Relaxed surfaces of Ni2In (P63/mmc)

Miller indices refer to the conventional cell with roughly a = 4.2 Å, c = 5.2 Å. A slab's termination, or an adsorbate's site, needn't be the most stable one. Unless it was free, the lattice is the bulk crystal's, which may come from another functional.

A (0001) slab (8 In and 16 Ni atoms), relaxed in RPBE with the first 13 atoms held:
24
Lattice="4.3602 0 0 0 7.552 0 0 0 24.9735" pbc="T T F"
In 2.18 2.633 6.399
Ni 0 1.226 6.837
In 0 6.048 6.859
Ni 0 3.599 7.524
Ni 2.18 0.218 7.603
Ni 2.18 3.92 8.756
Ni 0 0.072 8.875
Ni 2.18 1.259 9.908
In 0 2.517 9.908
Ni 0 5.035 9.908
In 2.18 6.293 9.908
Ni 0 0 11.237
Ni 2.18 3.776 11.237
In 0 5.003 12.522
In 2.18 1.128 12.562
Ni 0 2.453 12.627
Ni 2.18 6.186 13.124
Ni 2.18 3.624 13.619
Ni 0 7.376 13.801
Ni 0 3.56 14.887
Ni 2.18 0.192 15.069
Ni 2.18 2.571 15.719
In 2.18 5.24 15.692
In 0 1.179 16.156

A (21-30) slab (12 In and 24 Ni atoms), relaxed in RPBE with the first 16 atoms held:
36
Lattice="5.3168 0 0 0 11.5359 0 0 0 22.4275" pbc="T T F"
In 1.329 10.712 9.549
Ni 3.988 10.712 9.549
Ni 0 8.24 10.024
Ni 2.658 8.24 10.024
Ni 1.329 5.768 10.5
In 3.988 5.768 10.5
In 1.329 3.296 10.976
Ni 3.988 3.296 10.976
Ni 0 0.824 11.452
Ni 2.658 0.824 11.452
Ni 1.329 9.888 11.927
In 3.988 9.888 11.927
In 1.329 7.416 12.403
Ni 3.988 7.416 12.403
Ni 0 4.944 12.879
Ni 2.658 4.944 12.879
In 3.988 8.934 7.506
Ni 2.667 11.332 7.479
Ni 5.308 11.332 7.479
Ni 1.329 9.029 7.664
In 1.329 6.419 7.914
Ni 3.988 6.377 8.074
Ni 1.329 1.801 8.661
In 3.988 1.808 8.729
Ni 0.015 4.173 8.796
Ni 2.644 4.173 8.796
In 3.988 2.545 13.523
Ni 1.329 2.715 13.473
Ni 3.988 11.518 13.816
In 1.329 0.145 13.964
Ni 0.047 9.283 14.077
Ni 2.612 9.283 14.077
Ni 3.988 4.846 14.909
Ni 1.329 7.374 15.028
In 1.329 4.75 15.24
In 3.988 7.385 15.285

A (21-30) slab (12 In and 24 Ni atoms), relaxed in RPBE with the first 18 atoms held:
36
Lattice="5.3168 0 0 0 11.5359 0 0 0 22.4275" pbc="T T F"
Ni 2.667 11.332 6.229
Ni 5.308 11.332 6.229
In 3.988 8.934 6.256
Ni 1.329 9.029 6.414
In 1.329 6.419 6.664
Ni 3.988 6.377 6.824
Ni 1.329 1.801 7.411
In 3.988 1.808 7.479
Ni 0.015 4.173 7.546
Ni 2.644 4.173 7.546
In 1.329 10.712 8.299
Ni 3.988 10.712 8.299
Ni 0 8.24 8.774
Ni 2.658 8.24 8.774
Ni 1.329 5.768 9.25
In 3.988 5.768 9.25
In 1.329 3.296 9.726
Ni 3.988 3.296 9.726
Ni 2.698 0.883 10.266
Ni 5.277 0.883 10.266
In 3.988 9.615 10.585
Ni 1.329 10.066 10.744
In 1.329 7.425 11.204
Ni 2.664 4.93 11.435
Ni 5.311 4.93 11.435
Ni 3.988 7.122 11.805
Ni 1.329 2.66 12.19
Ni 3.988 11.509 12.313
In 3.988 2.635 12.35
In 1.329 0.155 12.825
Ni 0.029 9.291 12.831
Ni 2.63 9.291 12.831
Ni 3.988 5.257 13.465
In 1.329 4.788 13.823
Ni 1.329 7.417 13.848
In 3.988 7.682 14.478

A (21-30) slab with H added as an adsorbate (1 H, 24 In and 48 Ni atoms), relaxed in RPBE with the first 36 atoms held:
73
Lattice="10.6335 0 0 0 11.5359 0 0 0 22.4275" pbc="T T F"
Ni 2.667 11.332 6.229
Ni 5.308 11.332 6.229
Ni 7.984 11.332 6.229
Ni 10.625 11.332 6.229
In 3.988 8.934 6.256
In 9.304 8.934 6.256
Ni 1.329 9.029 6.414
Ni 6.646 9.029 6.414
In 1.329 6.419 6.664
In 6.646 6.419 6.664
Ni 3.988 6.377 6.824
Ni 9.304 6.377 6.824
Ni 1.329 1.801 7.411
Ni 6.646 1.801 7.411
In 3.988 1.808 7.479
In 9.304 1.808 7.479
Ni 0.015 4.173 7.546
Ni 2.644 4.173 7.546
Ni 5.332 4.173 7.546
Ni 7.96 4.173 7.546
In 1.329 10.712 8.299
Ni 3.988 10.712 8.299
In 6.646 10.712 8.299
Ni 9.304 10.712 8.299
Ni 0 8.24 8.774
Ni 2.658 8.24 8.774
Ni 5.317 8.24 8.774
Ni 7.975 8.24 8.774
Ni 1.329 5.768 9.25
In 3.988 5.768 9.25
Ni 6.646 5.768 9.25
In 9.304 5.768 9.25
In 1.329 3.296 9.726
Ni 3.988 3.296 9.726
In 6.646 3.296 9.726
Ni 9.304 3.296 9.726
Ni 2.701 0.882 10.234
Ni 5.274 0.882 10.234
Ni 8.018 0.887 10.236
Ni 10.591 0.887 10.236
In 3.988 9.598 10.59
In 9.304 9.614 10.581
Ni 1.333 10.062 10.74
Ni 6.642 10.062 10.74
In 1.341 7.437 11.216
In 6.634 7.437 11.216
Ni 2.656 4.924 11.426
Ni 5.319 4.924 11.426
Ni 7.978 4.94 11.434
Ni 10.631 4.94 11.434
Ni 3.988 7.087 11.785
Ni 9.304 7.128 11.781
Ni 1.326 2.701 12.203
Ni 6.649 2.701 12.203
In 3.988 2.634 12.343
Ni 3.988 11.532 12.29
Ni 9.304 11.528 12.288
In 9.304 2.651 12.355
In 1.312 0.189 12.79
In 6.663 0.189 12.79
Ni 0.034 9.314 12.821
Ni 7.941 9.314 12.821
Ni 2.651 9.353 12.899
Ni 5.324 9.353 12.899
Ni 3.988 5.212 13.449
Ni 9.304 5.288 13.459
H 3.988 10.31 13.455
In 1.325 4.826 13.829
In 6.651 4.826 13.829
Ni 1.319 7.454 13.856
Ni 6.657 7.454 13.856
In 3.988 7.62 14.47
In 9.304 7.715 14.465
